Relaxed surfaces of Au2HgSnTe2Se2 (C2)

Miller indices refer to the conventional cell with roughly a = 13.6 Å, b = 6.4 Å, c = 5.5 Å, beta = 111.2°. A slab's termination, or an adsorbate's site, needn't be the most stable one. Unless it was free, the lattice is the bulk crystal's, which may come from another functional.

A (201) slab (8 Au, 4 Hg, 8 Se, 4 Sn and 8 Te atoms), relaxed in r2SCAN+rVV10 with the first 12 atoms held:
32
Lattice="6.4219 0 0 -3.211 10.1079 0 0 0 26.9782" pbc="T T F"
Au 3.254 0.595 11.597
Te -2.62 9.252 12.096
Hg -1.505 6.774 12.319
Te 3.802 4.296 12.542
Au 0.043 2.844 13.041
Se 3.832 1.012 13.937
Sn 1.801 8.884 14.018
Se 0.621 6.648 14.1
Au 3.254 4.816 14.995
Te 0.591 3.364 15.494
Hg 1.706 0.886 15.718
Te -2.62 8.516 15.941
Se 0.477 2.743 6.906
Se 3.348 8.62 7.115
Sn 1.16 0.612 7.949
Te 3.223 4.986 8.187
Hg 4.715 2.708 8.411
Te 3.663 0.205 9.079
Au -1.284 6.286 9.332
Au 3.188 8.748 9.597
Se 0.751 7.072 10.448
Se 0.324 2.616 10.615
Sn 1.775 4.716 10.576
Au 0.004 6.971 16.488
Sn 4.96 2.898 17.42
Se 3.661 5.129 17.428
Se 3.821 0.63 17.636
Au 2.187 8.294 17.932
Au 1.892 1.555 18.769
Hg 1.364 4.945 18.752
Te 0.06 7.351 19.105
Te -0.048 2.798 19.872

A (001) slab (12 Au, 6 Hg, 12 Se, 6 Sn and 12 Te atoms), relaxed in r2SCAN+rVV10 with the first 18 atoms held:
48
Lattice="6.4219 0 0 0 13.596 0 0 0 29.4396" pbc="T T F"
Hg 1.706 1.956 12.193
Hg 4.917 8.754 12.193
Te 0.591 4.214 13.239
Te 3.802 11.012 13.239
Au 3.254 5.72 13.532
Au 0.043 12.518 13.532
Se 3.832 0.957 13.672
Se 0.621 7.755 13.672
Sn 5.012 2.934 14.72
Sn 1.801 9.732 14.72
Se 3.832 4.911 15.767
Se 0.621 11.709 15.767
Au 3.254 0.148 15.907
Au 0.043 6.946 15.907
Te 0.591 1.655 16.201
Te 3.802 8.453 16.201
Hg 1.706 3.912 17.246
Hg 4.917 10.71 17.246
Te 6.24 2.05 7.393
Te 3.336 8.849 7.414
Hg 1.821 0.421 7.977
Se 0.505 5.719 8.521
Se 3.731 12.474 8.507
Au 1.661 3.299 8.934
Au 5.185 9.454 9.094
Sn 1.889 7.7 9.428
Sn 4.912 0.944 9.669
Se 3.639 3.051 10.401
Se 0.7 9.706 10.568
Au 0.061 4.969 10.825
Au 3.229 11.565 10.774
Te 3.82 6.459 11.126
Te 0.584 13.259 11.114
Te 0.61 6.207 18.314
Te 3.794 13.004 18.326
Au 3.272 7.697 18.614
Au 0.018 1.102 18.666
Se 3.911 2.96 18.872
Se 0.428 9.616 19.039
Sn 1.701 11.722 19.771
Sn 5.1 4.967 20.011
Au 1.974 3.213 20.346
Au 4.872 9.368 20.506
Se 0.521 0.192 20.932
Se 3.716 6.947 20.918
Hg 5.032 12.245 21.462
Te 0.125 3.818 22.025
Te 3.029 10.617 22.046

A (201) slab (16 Au, 8 Hg, 16 Se, 8 Sn and 16 Te atoms), relaxed in r2SCAN+rVV10 with the first 24 atoms held:
64
Lattice="10.6056 0 0 3.8886 12.241 0 0 0 27.874" pbc="T T F"
Au 1.527 2.839 11.597
Au 3.471 8.96 11.597
Te 11.555 5.816 12.096
Te 13.499 11.937 12.096
Hg 8.856 5.504 12.319
Hg 10.8 11.624 12.319
Te 4.887 1.196 12.542
Te 6.832 7.317 12.542
Au 4.642 5.219 13.041
Au 6.586 11.339 13.041
Se 1.749 2.162 13.937
Se 3.693 8.283 13.937
Sn 9.866 1.714 14.018
Sn 11.81 7.835 14.018
Se 8.092 3.516 14.1
Se 10.037 9.637 14.1
Au 5.549 1.561 14.995
Au 7.493 7.682 14.995
Te 4.971 4.538 15.494
Te 6.916 10.659 15.494
Hg 2.272 4.226 15.718
Hg 4.217 10.346 15.718
Te 10.854 6.039 15.941
Te 12.798 12.159 15.941
Se 6.336 10.936 7.004
Se 9.089 0.324 7.123
Se 10.909 6.284 7.119
Sn 2.42 5.055 7.841
Sn 4.067 10.978 7.98
Te 5.647 1.618 8.123
Te 7.551 7.566 8.251
Hg 2.986 0.89 8.413
Te 1.069 2.746 9.051
Te 2.868 8.706 9.087
Hg 5.063 7.001 9.193
Au 8.379 5.373 9.339
Au 10.212 11.639 9.259
Au 9.369 0.503 9.604
Au 11.19 6.417 9.572
Se 10.392 9.481 10.381
Se 8.526 3.193 10.455
Sn 5.98 2.931 10.568
Se 4.272 4.88 10.639
Sn 7.859 9.153 10.591
Se 6.262 11.135 10.629
Au 8.682 3.736 16.498
Au 10.503 10.18 16.475
Sn 3.317 0.529 17.396
Se 5.797 1.127 17.413
Sn 5.097 6.614 17.435
Se 7.64 7.058 17.399
Se 1.468 2.267 17.587
Se 3.271 8.384 17.551
Au 11.092 7.712 17.903
Au 9.674 0.699 18.392
Hg 8.144 9.281 18.643
Au 2.918 3.783 18.787
Hg 6.396 3.37 18.856
Te 9.103 3.304 19.025
Au 3.858 10.229 18.998
Te 10.784 10.028 19.1
Te 4.667 5.28 19.894
Te 6.931 11.493 19.953
Se 4.432 12.086 20.435

A (310) slab (8 Au, 4 Hg, 8 Se, 4 Sn and 8 Te atoms), relaxed in r2SCAN+rVV10 with the first 12 atoms held:
32
Lattice="5.4186 0 0 -2.4541 11.5318 0 0 0 27.415" pbc="T T F"
Te -0.664 11.076 11.652
Te 3.629 6.808 12.295
Sn 2.709 4.187 12.639
Au 2.811 9.747 12.674
Se 4.4 2.395 13.214
Au 2.608 1.054 14.201
Se 1.019 9.371 14.296
Hg 0 6.79 14.352
Te 1.79 4.908 15.182
Te 0.664 0.641 15.826
Au -0.154 3.579 16.204
Sn 2.709 9.551 16.169
Se -1.04 9.782 6.894
Te -0.682 5.457 7.468
Au 2.752 11.429 7.617
Hg 3.208 7.593 8.17
Te 3.538 1.599 8.614
Sn 0.298 10.394 9.006
Au 2.996 4.479 9.112
Se 1.506 8.343 9.945
Au -0.328 6.363 10.092
Se 1.129 3.997 10.647
Hg -0.047 1.385 10.709
Se -1.395 7.375 16.704
Se 3.42 3.181 17.811
Hg 2.258 0.415 18.109
Au 2.526 6.039 18.194
Au 0.317 7.959 18.439
Te 1.748 10.138 18.774
Sn 0.104 3.517 19.16
Te 0.846 5.935 20.2
Se 1.137 1.588 20.254

A (11-1) slab (12 Au, 6 Hg, 12 Se, 6 Sn and 12 Te atoms), relaxed in r2SCAN+rVV10 with the first 20 atoms held:
48
Lattice="7.6999 0 0 -1.8285 13.8426 0 0 0 26.6982" pbc="T T F"
Te -0.105 3.594 11.279
Te 2.831 10.516 11.279
Se 5.023 6.873 11.382
Se 0.259 13.795 11.382
Au -0.46 6.46 12.331
Au 2.475 13.381 12.331
Au 2.177 3.134 12.362
Au 5.112 10.055 12.362
Hg 6.397 2.402 13.419
Hg 1.632 9.324 13.419
Sn 3.975 5.924 13.48
Sn -0.789 12.845 13.48
Se 3.911 3.461 14.055
Te 1.364 6.703 14.12
Se -0.853 10.383 14.055
Te 4.299 13.624 14.12
Te 1.982 0.788 15.419
Te 4.917 7.709 15.419
Se 7.109 4.067 15.522
Se 2.345 10.989 15.522
Te 1.024 12.812 6.595
Se 3.01 9.207 6.93
Au 1.642 1.208 6.978
Se -0.047 2.968 7.063
Au 5.043 9.278 8.241
Au 3.018 12.978 8.193
Au 0.839 4.821 8.36
Hg -0.531 12.227 8.752
Te 3.88 2.41 9.024
Sn 1.904 8.831 9.127
Sn 6.599 1.933 9.206
Se 4.86 13.275 9.763
Te -0.717 9.657 9.874
Hg 3.963 4.856 10.036
Se 1.633 6.417 10
Au 4.634 10.553 16.451
Au 4.176 0.086 16.575
Au -0.494 7.323 16.578
Au 1.52 3.7 16.71
Hg 3.44 6.298 17.245
Hg -1.421 13.214 17.233
Sn 5.897 2.505 17.263
Sn 1.384 10.148 17.732
Se 1.29 7.617 18.262
Te 3.514 3.805 18.367
Te -1.296 10.674 18.38
Se 3.823 13.682 18.535
Te 2.876 11.467 19.699

A (20-1) slab (12 Au, 6 Hg, 12 Se, 6 Sn and 12 Te atoms), relaxed in r2SCAN+rVV10 with the first 22 atoms held:
48
Lattice="6.4219 0 0 0 13.9969 0 0 0 29.0054" pbc="T T F"
Se 0.621 6.462 11.746
Se 3.832 13.461 11.746
Hg 4.917 4.703 12.048
Hg 1.706 11.702 12.048
Se 0.621 2.944 12.351
Se 3.832 9.942 12.351
Au 0.043 0.77 13.312
Au 3.254 7.769 13.312
Te 3.802 5.51 14.402
Te 0.591 12.509 14.402
Sn 1.801 3.555 14.503
Sn 5.012 10.554 14.503
Te 3.802 1.601 14.604
Te 0.591 8.599 14.604
Au 0.043 6.341 15.693
Au 3.254 13.339 15.693
Se 0.621 4.167 16.655
Se 3.832 11.166 16.655
Hg 4.917 2.408 16.957
Hg 1.706 9.406 16.957
Se 0.621 0.649 17.259
Se 3.832 7.647 17.259
Se 0.413 5.321 7.402
Se 4.069 12.043 7.396
Hg 2.18 13.46 8.175
Au 0.099 3.092 8.268
Te 3.504 7.888 8.548
Au 2.533 10.41 8.694
Te 0.427 0.876 9.51
Sn 1.737 5.886 9.472
Te 3.8 3.919 9.622
Sn 5.177 12.601 9.712
Te 0.319 10.324 10.069
Au 5.211 7.468 10.438
Au 3.349 1.647 10.734
Au 0.138 12.463 18.272
Au 2 6.641 18.567
Te 3.53 3.785 18.936
Sn 1.966 1.509 19.293
Te 0.589 10.191 19.384
Sn 4.948 8.224 19.534
Te 3.638 13.234 19.495
Au 5.744 3.699 20.312
Te 0.293 6.222 20.457
Au 3.31 11.018 20.738
Hg 5.391 0.649 20.83
Se 0.859 2.066 21.61
Se 3.624 8.789 21.604

A (110) slab (6 Au, 3 Hg, 6 Se, 3 Sn and 6 Te atoms), relaxed in r2SCAN+rVV10 with the first 8 atoms held:
24
Lattice="5.4186 0 0 -2.4541 7.1063 0 0 0 29.9052" pbc="T T F"
Te -0.664 5.832 12.869
Hg 0 0.771 13.083
Au 2.811 4.171 13.096
Se 1.019 3.039 14.317
Se 4.4 0.424 15.641
Au 0.154 5.876 15.831
Sn 2.709 2.265 16.032
Te 3.629 4.711 17.036
Te -0.813 3.016 6.333
Au 2.899 1.359 7.321
Hg 3.158 4.573 7.966
Se 1.076 0.161 8.403
Au -0.233 2.628 9.002
Se 1.55 4.433 9.977
Sn 0.214 6.592 10.27
Te 3.783 1.887 11.183
Au 5.212 0.035 18.645
Te 1.806 1.683 18.66
Hg -0.065 3.642 18.908
Se 0.947 5.987 19.964
Sn 3.226 6.004 21.14
Se -1.145 3.682 21.516
Au 2.306 2.27 21.802
Te 0.396 0.959 22.899

A (201) slab (16 Au, 8 Hg, 16 Se, 8 Sn and 16 Te atoms), relaxed in r2SCAN+rVV10 with the first 26 atoms held:
64
Lattice="6.4219 0 0 0 20.2158 0 0 0 27.874" pbc="T T F"
Au 0.043 2.263 11.516
Au 3.254 12.37 11.516
Te 3.802 0.811 12.014
Te 0.591 10.919 12.014
Hg 1.706 8.441 12.238
Hg 4.917 18.549 12.238
Te 0.591 5.963 12.461
Te 3.802 16.071 12.461
Au 3.254 4.511 12.96
Au 0.043 14.619 12.96
Sn 1.801 0.443 13.937
Se 0.621 2.679 13.856
Sn 5.012 10.551 13.937
Se 3.832 12.787 13.856
Se 3.832 8.315 14.018
Se 0.621 18.423 14.018
Au 0.043 6.483 14.914
Au 3.254 16.591 14.914
Te 3.802 5.031 15.413
Te 0.591 15.139 15.413
Hg 4.917 2.553 15.636
Hg 1.706 12.661 15.636
Te 3.802 0.075 15.86
Te 0.591 10.183 15.86
Au 3.254 8.732 16.358
Au 0.043 18.839 16.358
Se 3.655 20.118 7.067
Se 6.081 9.061 7.508
Sn 3.997 2.318 7.775
Te 6.398 6.274 8.001
Te 3.349 16.522 8.188
Au 1.543 8.443 8.913
Te 0.268 1.818 8.956
Te 3.715 11.779 9.033
Hg 1.473 4.292 9.248
Au 5.159 18.066 9.202
Hg 4.635 14.335 9.251
Au 3.301 0.209 9.509
Au 6.07 10.461 9.573
Se 3.59 8.575 10.242
Se 0.744 18.922 10.299
Sn 4.959 6.419 10.483
Sn 1.775 16.588 10.531
Se 3.746 4.148 10.585
Se 0.568 14.312 10.559
Se 0.535 6.846 17.289
Sn 4.986 14.621 17.343
Se 3.779 16.898 17.315
Sn 1.748 4.575 17.391
Se 0.379 2.419 17.632
Se 3.955 12.288 17.575
Au 2.859 0.533 18.301
Au 0.09 10.785 18.365
Hg 4.684 6.702 18.626
Hg 1.424 16.875 18.623
Au 1.948 13.144 18.672
Te 0.504 19.431 18.841
Te 3.479 9.176 18.918
Au 4.754 2.551 18.961
Te 0.138 14.687 19.686
Te 3.187 4.72 19.873
Sn 0.786 8.676 20.099
Se 2.87 1.933 20.366
Se 0.444 11.092 20.807

A (001) slab (16 Au, 8 Hg, 16 Se, 8 Sn and 16 Te atoms), relaxed in r2SCAN+rVV10 with the first 18 atoms held:
64
Lattice="6.4219 0 0 0 13.596 0 0 0 34.4929" pbc="T T F"
Sn 5.012 2.934 14.72
Sn 1.801 9.732 14.72
Se 3.832 4.911 15.767
Se 0.621 11.709 15.767
Au 3.254 0.148 15.907
Au 0.043 6.946 15.907
Te 0.591 1.655 16.201
Te 3.802 8.453 16.201
Hg 1.706 3.912 17.246
Hg 4.917 10.71 17.246
Te 0.591 6.17 18.292
Te 3.802 12.968 18.292
Au 0.043 0.879 18.586
Au 3.254 7.677 18.586
Se 3.832 2.913 18.726
Se 0.621 9.711 18.726
Sn 5.012 4.89 19.773
Sn 1.801 11.688 19.773
Te 6.24 1.945 7.311
Te 3.368 8.703 7.309
Hg 1.837 0.328 7.866
Se 0.525 5.607 8.41
Se 3.748 12.383 8.378
Au 1.671 3.193 8.842
Au 5.224 9.329 8.968
Sn 1.924 7.568 9.33
Sn 4.926 0.828 9.588
Se 3.641 2.931 10.312
Se 0.733 9.588 10.453
Au 3.19 11.462 10.622
Au 0.046 4.878 10.713
Te 3.824 6.323 11.068
Te 0.596 13.183 11.068
Hg 4.987 8.632 12.028
Hg 1.733 1.884 12.165
Te 0.58 4.173 13.14
Te 3.803 10.921 13.07
Au 3.241 5.659 13.49
Au 0.038 12.451 13.488
Se 3.848 0.911 13.65
Se 0.626 7.725 13.666
Se 0.637 0.116 20.843
Se 3.837 6.898 20.827
Au 3.249 2.172 21.005
Au 0.03 8.963 21.003
Te 0.592 3.701 21.423
Te 3.791 10.45 21.353
Hg 4.944 12.739 22.328
Hg 1.776 5.991 22.465
Te 3.807 1.439 23.424
Te 0.613 8.299 23.425
Au 3.257 9.745 23.78
Au 6.401 3.161 23.871
Se 3.944 5.034 24.04
Se 0.43 11.692 24.181
Sn 1.715 0.199 24.905
Sn 5.135 7.055 25.163
Au 2.013 5.294 25.524
Au 4.882 11.43 25.651
Se 0.537 2.24 26.115
Se 3.736 9.016 26.083
Hg 5.048 0.698 26.627
Te 0.157 5.919 27.184
Te 3.029 12.677 27.182
